Relaxed point defects in Sb2AlIn (P-4m2)

Each is one defect in a periodic cell, named by the atoms that it adds and removes. Nearby atoms may have rearranged, and its site needn't be the most stable one. Unless it was free, the lattice is the bulk crystal's, which may come from another functional.

One Al vacancy (Al15In16Sb32), relaxed in r2SCAN+rVV10:
63
Lattice="0 0 -12.6839 -8.9503 8.9503 -6.3419 17.9006 0 12.6839" pbc="T T T"
Sb -2.236 4.469 -14.151
Al -4.492 4.492 -12.684
Al 0 4.414 -12.642
Sb 0 2.014 -11.446
Sb -4.504 6.729 -11.181
Sb 0 6.702 -11.205
In -2.136 2.229 -9.615
In 2.136 2.229 -9.615
In -2.242 6.708 -9.513
In 2.242 6.708 -9.513
In -6.721 6.814 -9.411
Sb 2.223 0 -7.869
Sb 6.707 0 -7.821
Sb -2.222 4.446 -7.845
Sb 2.222 4.446 -7.845
Sb 6.715 4.481 -7.809
Al 0 0 -6.342
Al 4.45 0 -6.345
Al 8.95 0 -6.339
Al 0 4.45 -6.339
Al -4.458 4.458 -6.342
Al 4.458 4.458 -6.342
Al 8.95 4.536 -6.3
Sb 8.95 6.936 -5.104
Sb 8.95 2.248 -4.863
Sb -4.481 6.715 -4.875
Sb 0 6.707 -4.863
Sb 4.481 6.715 -4.875
Sb 0 2.223 -4.815
Sb 4.446 2.222 -4.839
In 6.814 6.721 -3.273
In 11.086 6.721 -3.273
In 6.708 2.242 -3.171
In 11.192 2.242 -3.171
In -2.249 6.701 -3.171
In 2.249 6.701 -3.171
In 2.229 2.136 -3.069
Sb 6.702 0 -1.479
Sb 11.199 0 -1.479
Sb 2.236 4.469 -1.467
Sb 6.729 4.504 -1.503
Sb 11.172 4.504 -1.503
Sb 2.014 0 -1.238
Sb 15.886 0 -1.238
Al 4.414 0 -0.042
Al 8.95 0 -0.003
Al 13.487 0 -0.042
Al 4.492 4.492 0
Al 8.95 4.501 0.003
Sb 4.469 2.236 1.467
Sb 8.95 2.243 1.479
Sb 13.432 2.236 1.467
Sb 4.504 6.729 1.503
Sb 8.95 6.728 1.527
In 6.701 2.249 3.171
In 11.199 2.249 3.171
In 6.721 6.814 3.273
Sb 15.678 0 4.815
Sb 11.193 0 4.863
Sb 11.186 4.481 4.875
Al 13.451 0 6.339
Sb 13.454 2.222 7.845
In 15.671 2.136 9.615
